Relaxed structures: Pmmn Ag3Sn(100) on I4/mcm Hf2Ge(112)

3 cells of Ag3Sn(100) on 2 of Hf2Ge(112), with [001] along [11-1]; the film is strained by +3.4% and +3.0% in the plane and −3.0% along its normal. The learned potential PET-MAD placed the film on the substrate, for up to three pairs of terminations. DFT then relaxed up to 6 Å on each side of the interface, with the rest of the substrate held and the rest of the film rigid, and the same atoms of each slab alone.

The strained slab of Pmmn Ag3Sn(100) alone (45 Ag and 15 Sn atoms), relaxed in r2SCAN+rVV10:
60
Lattice="5.3415 0 0 0 18.599 0 0 0 23.04" pbc="T T F"
Sn 2.801 0.787 6.774
Sn 2.804 6.981 6.772
Sn 2.804 13.184 6.773
Ag 0.088 2.275 6.929
Ag 0.099 5.49 6.928
Ag 0.088 8.461 6.928
Ag 0.09 11.702 6.93
Ag 0.092 14.671 6.929
Ag 0.087 17.902 6.93
Ag 2.886 3.891 6.96
Ag 2.891 10.084 6.962
Ag 2.888 16.283 6.964
Ag 1.014 0.786 9.227
Ag 3.662 2.279 9.217
Sn 0.953 3.883 9.17
Ag 3.668 5.493 9.218
Ag 1.016 6.984 9.228
Ag 3.663 8.475 9.218
Sn 0.949 10.082 9.165
Ag 3.664 11.69 9.22
Ag 1.018 13.185 9.227
Ag 3.666 14.673 9.218
Sn 0.948 16.285 9.167
Ag 3.662 17.894 9.219
Sn 2.79 0.785 11.523
Ag 0.087 2.338 11.522
Ag 2.833 3.884 11.523
Ag 0.093 5.43 11.524
Sn 2.79 6.984 11.523
Ag 0.087 8.538 11.522
Ag 2.833 10.084 11.523
Ag 0.093 11.63 11.524
Sn 2.79 13.184 11.523
Ag 0.087 14.738 11.522
Ag 2.833 16.284 11.523
Ag 0.093 17.829 11.524
Ag 1.025 0.789 13.827
Ag 3.661 2.274 13.84
Ag 3.66 5.496 13.842
Ag 1.025 6.988 13.827
Ag 3.661 8.474 13.84
Ag 3.66 11.695 13.842
Ag 1.025 13.188 13.827
Ag 3.661 14.674 13.84
Ag 3.66 17.895 13.842
Sn 0.969 3.886 13.851
Sn 0.969 10.085 13.851
Sn 0.969 16.285 13.851
Ag 0.098 2.281 16.098
Ag 2.865 3.884 16.086
Ag 0.104 5.491 16.096
Ag 0.098 8.48 16.098
Ag 2.865 10.084 16.086
Ag 0.104 11.691 16.096
Ag 0.098 14.68 16.098
Ag 2.865 16.284 16.086
Ag 0.104 17.891 16.096
Sn 2.823 0.789 16.349
Sn 2.823 6.988 16.349
Sn 2.823 13.188 16.349

The interface (45 Ag, 24 Ge, 48 Hf and 15 Sn atoms), relaxed in r2SCAN+rVV10:
132
Lattice="5.3415 0 0 0 18.599 0 0 0 38.4" pbc="T T F"
Hf 3.029 6.974 7.275
Hf 3.029 16.273 7.275
Ge 1.741 0.001 7.605
Ge 1.739 4.645 7.612
Ge 1.741 9.3 7.605
Ge 1.739 13.944 7.612
Hf 4.384 0.745 7.845
Hf 4.385 3.894 7.846
Hf 4.384 10.045 7.845
Hf 4.385 13.194 7.846
Hf 0.289 6.976 8.588
Hf 0.289 16.275 8.588
Hf 1.881 2.324 9.148
Hf 1.881 11.624 9.148
Hf 3.159 5.528 10.046
Hf 3.16 8.42 10.044
Hf 3.159 14.828 10.046
Hf 3.16 17.719 10.044
Ge 0.514 0.02 10.059
Ge 0.513 4.629 10.059
Ge 0.514 9.32 10.059
Ge 0.513 13.928 10.059
Hf 4.403 2.325 10.693
Hf 4.403 11.625 10.693
Hf 0.593 6.976 11.666
Hf 0.593 16.275 11.666
Ge 4.529 0 12.332
Hf 1.858 0.882 12.332
Hf 1.858 3.767 12.332
Ge 4.529 4.65 12.332
Ge 4.529 9.3 12.332
Hf 1.858 10.182 12.332
Hf 1.858 13.067 12.332
Ge 4.529 13.949 12.332
Hf 3.114 6.975 13.041
Hf 3.114 16.274 13.041
Hf 4.65 2.325 13.91
Hf 4.65 11.624 13.91
Ge 3.235 0 14.62
Ge 3.235 4.65 14.62
Hf 0.564 5.532 14.62
Hf 0.564 8.417 14.62
Ge 3.235 9.3 14.62
Ge 3.235 13.949 14.62
Hf 0.564 14.832 14.62
Hf 0.564 17.717 14.62
Hf 1.832 2.327 15.307
Hf 1.828 11.623 15.302
Hf 3.347 6.976 16.271
Hf 3.342 16.277 16.285
Ge 1.918 0.005 16.913
Hf 4.593 0.876 16.934
Hf 4.589 3.779 16.903
Ge 1.915 4.66 16.901
Ge 1.913 9.29 16.898
Hf 4.586 10.169 16.906
Hf 4.578 13.072 16.916
Ge 1.901 13.954 16.897
Hf 0.53 6.974 17.712
Hf 0.529 16.279 17.736
Hf 2.07 2.339 18.404
Hf 2.043 11.622 18.375
Ge 0.649 4.638 19.228
Hf 3.319 5.455 19.168
Hf 3.305 8.518 19.186
Ge 0.644 9.31 19.236
Hf 3.257 14.723 19.181
Hf 3.298 17.822 19.195
Ge 0.608 0.013 19.326
Ge 0.586 13.931 19.278
Hf 4.635 2.351 19.719
Hf 4.599 11.602 19.683
Ag 1.894 1.581 21.288
Ag 1.841 11.654 21.341
Ag 1.063 5.576 21.626
Ag 1.344 17.351 21.573
Ag 3.735 6.92 21.684
Ag 1.257 8.451 21.653
Ag 1.363 14.507 21.716
Sn 3.919 16.175 21.67
Ag 4.33 0.398 21.843
Sn 3.513 3.995 21.803
Sn 3.953 9.776 21.893
Ag 4.051 13.353 21.871
Ag 0.402 3.715 23.825
Ag 0.525 10.091 23.934
Sn 0.575 0.763 24.032
Ag 3.101 2.214 23.955
Sn 0.226 6.923 24.015
Ag 3.085 11.578 23.992
Sn 0.485 13.025 24.032
Ag 0.298 16.2 23.98
Ag 2.95 17.716 24
Ag 2.825 5.384 24.061
Ag 2.876 8.409 24.074
Ag 2.929 14.75 24.075
Ag 3.835 0.708 26.324
Ag 1.234 2.253 26.325
Sn 3.878 3.808 26.324
Ag 1.24 5.361 26.324
Ag 3.835 6.907 26.324
Ag 1.234 8.453 26.325
Sn 3.878 10.007 26.324
Ag 1.24 11.561 26.324
Ag 3.835 13.107 26.324
Ag 1.234 14.652 26.325
Sn 3.878 16.207 26.324
Ag 1.24 17.76 26.324
Ag 3.008 2.319 28.643
Ag 0.302 3.812 28.628
Ag 3.007 5.297 28.641
Ag 3.008 8.519 28.643
Ag 0.302 10.011 28.628
Ag 3.007 11.497 28.641
Ag 3.008 14.718 28.643
Ag 0.302 16.211 28.628
Ag 3.007 17.697 28.641
Sn 0.357 0.709 28.652
Sn 0.357 6.909 28.652
Sn 0.357 13.108 28.652
Ag 3.803 0.708 30.887
Ag 1.223 2.315 30.897
Ag 1.229 5.303 30.899
Ag 3.803 6.907 30.887
Ag 1.223 8.514 30.897
Ag 1.229 11.503 30.899
Ag 3.803 13.107 30.887
Ag 1.223 14.714 30.897
Ag 1.229 17.703 30.899
Sn 3.845 3.812 31.15
Sn 3.845 10.011 31.15
Sn 3.845 16.211 31.15

The interface (45 Ag, 24 Ge, 48 Hf and 15 Sn atoms), relaxed in r2SCAN+rVV10:
132
Lattice="5.3415 0 0 0 18.599 0 0 0 38.4" pbc="T T F"
Hf 1.75 2.329 6.996
Hf 1.75 11.629 6.996
Hf 3.15 6.972 7.872
Hf 3.15 16.272 7.872
Ge 1.734 4.705 8.16
Ge 1.735 9.243 8.152
Ge 1.734 14.005 8.16
Ge 1.735 18.543 8.152
Hf 4.386 0.867 8.444
Hf 4.386 3.781 8.439
Hf 4.386 10.166 8.444
Hf 4.386 13.081 8.439
Hf 0.353 6.977 9.202
Hf 0.353 16.277 9.202
Hf 1.9 2.326 9.898
Hf 1.9 11.625 9.898
Hf 3.148 5.529 10.639
Hf 3.15 8.419 10.636
Hf 3.148 14.829 10.639
Hf 3.15 17.719 10.636
Ge 0.494 0.019 10.676
Ge 0.493 4.631 10.673
Ge 0.494 9.319 10.676
Ge 0.493 13.931 10.673
Hf 4.401 2.326 11.378
Hf 4.401 11.626 11.378
Hf 0.594 6.975 12.28
Hf 0.594 16.275 12.28
Ge 4.529 0 12.95
Hf 1.858 0.882 12.95
Hf 1.858 3.767 12.95
Ge 4.529 4.65 12.95
Ge 4.529 9.3 12.95
Hf 1.858 10.182 12.95
Hf 1.858 13.067 12.95
Ge 4.529 13.949 12.95
Hf 3.114 6.975 13.66
Hf 3.114 16.274 13.66
Hf 4.65 2.325 14.528
Hf 4.65 11.624 14.528
Ge 3.224 4.66 15.239
Hf 0.555 5.534 15.245
Hf 0.572 8.421 15.249
Hf 0.561 14.832 15.236
Ge 3.233 18.59 15.242
Ge 3.231 9.295 15.258
Ge 3.22 13.955 15.256
Hf 0.566 17.716 15.252
Hf 1.82 2.322 15.952
Hf 1.823 11.622 15.966
Hf 3.351 6.973 16.881
Hf 3.351 16.276 16.877
Ge 1.949 0.028 17.526
Hf 4.63 0.871 17.492
Hf 4.591 3.777 17.503
Ge 1.901 4.616 17.508
Hf 4.616 10.157 17.534
Hf 4.581 13.1 17.535
Ge 1.892 13.935 17.523
Ge 1.934 9.324 17.558
Hf 0.556 6.953 18.314
Hf 0.556 16.297 18.315
Hf 1.994 2.338 19.058
Hf 1.963 11.651 19.102
Hf 3.272 5.45 19.685
Hf 3.396 8.45 19.738
Hf 3.288 14.802 19.693
Hf 3.385 17.825 19.729
Ge 0.572 4.637 19.936
Ge 0.685 18.594 19.911
Ge 0.726 9.187 19.977
Ge 0.607 14.074 20.005
Ag 4.515 2.312 20.234
Sn 4.507 11.62 20.268
Ag 2.253 1.062 21.881
Ag 2.206 3.861 21.934
Ag 1.937 7.169 21.9
Ag 2.085 16.422 21.932
Ag 2.252 10.36 21.957
Ag 2.188 13.216 21.982
Sn 4.614 6.029 22.11
Ag 4.776 15.197 22.096
Ag 4.837 8.982 22.3
Sn 4.743 18.155 22.349
Ag 0.472 1.319 24.235
Ag 0.345 13.445 24.242
Sn 3.112 2.582 24.261
Ag 0.339 4.212 24.25
Ag 2.88 5.601 24.317
Sn 2.909 8.84 24.321
Ag 0.448 10.59 24.318
Ag 3.031 11.885 24.3
Sn 2.986 14.881 24.281
Ag 0.42 7.228 24.361
Ag 0.427 16.488 24.379
Ag 2.776 18.132 24.36
Ag 2.08 1.067 26.636
Ag 4.826 2.613 26.636
Ag 2.086 4.159 26.637
Sn 4.783 5.713 26.636
Ag 2.08 7.266 26.636
Ag 4.826 8.812 26.636
Ag 2.086 10.358 26.637
Sn 4.783 11.912 26.636
Ag 2.08 13.466 26.636
Ag 4.826 15.012 26.636
Ag 2.086 16.558 26.637
Sn 4.783 18.112 26.636
Ag 3.018 5.717 28.94
Ag 3.018 11.916 28.94
Ag 3.018 18.116 28.94
Ag 0.313 1.003 28.953
Sn 2.962 2.614 28.964
Ag 0.312 4.224 28.955
Ag 0.313 7.203 28.953
Sn 2.962 8.814 28.964
Ag 0.312 10.424 28.955
Ag 0.313 13.402 28.953
Sn 2.962 15.014 28.964
Ag 0.312 16.624 28.955
Ag 2.091 1.009 31.211
Ag 4.859 2.613 31.199
Ag 2.097 4.22 31.209
Ag 2.091 7.209 31.211
Ag 4.859 8.812 31.199
Ag 2.097 10.419 31.209
Ag 2.091 13.408 31.211
Ag 4.859 15.012 31.199
Ag 2.097 16.619 31.209
Sn 4.817 5.717 31.462
Sn 4.817 11.916 31.462
Sn 4.817 18.116 31.462
